Relaxed surfaces of SnZn2S4 (I-4)

Miller indices refer to the conventional cell with roughly a = 5.5 Å, c = 10.6 Å. A slab's termination, or an adsorbate's site, needn't be the most stable one. Unless it was free, the lattice is the bulk crystal's, which may come from another functional.

A (110) slab (32 S, 8 Sn and 16 Zn atoms), relaxed in r2SCAN:
56
Lattice="7.6002 0 0 0 10.8549 0 0 0 29.4804" pbc="T T F"
S 1.927 9.743 7.486
S 5.743 3.9 7.641
S 5.721 0.238 7.784
S 1.912 5.515 7.926
Zn 1.881 7.658 7.884
Sn 4.214 5.131 8.936
Zn 7.26 5.14 8.881
Sn 0.175 10.845 8.923
Zn 3.729 0.063 8.951
S 1.951 1.708 9.024
S 5.722 7.067 8.997
Zn 5.71 8.33 10.93
S 3.742 9.588 10.888
Zn 1.887 2.89 11.004
S 7.52 4.124 10.976
S 0.101 9.556 10.98
S 3.85 4.13 11.098
Zn 0.01 0.143 12.829
Sn 3.783 0.152 12.839
S 5.742 1.564 12.76
S 1.937 7.047 12.787
S 1.85 1.586 12.936
Zn 3.81 5.645 12.867
Sn 7.589 5.619 12.858
S 5.663 7.07 12.907
Zn 5.705 2.88 14.709
S 3.75 4.161 14.691
S 7.542 9.586 14.701
S 0.058 4.159 14.78
Zn 1.895 8.307 14.771
S 3.851 9.589 14.789
S 5.751 7.013 16.545
Sn 0.011 0.192 16.623
Zn 3.79 0.218 16.613
S 1.938 1.643 16.573
Sn 3.817 5.579 16.642
S 5.663 1.619 16.694
Zn 7.59 5.571 16.651
S 1.858 6.991 16.721
S 3.75 9.557 18.382
S 7.499 4.128 18.501
Zn 5.713 8.318 18.476
S 0.08 9.552 18.504
Zn 1.891 2.903 18.55
S 3.858 4.16 18.593
S 1.878 1.639 20.483
Zn 3.872 5.491 20.529
S 5.649 7.136 20.457
Sn 3.386 10.559 20.544
Sn 7.425 5.417 20.557
Zn 0.341 10.567 20.599
S 5.688 0.088 21.555
Zn 5.72 2.23 21.596
S 1.88 5.666 21.696
S 1.858 9.327 21.84
S 5.673 4.315 21.994
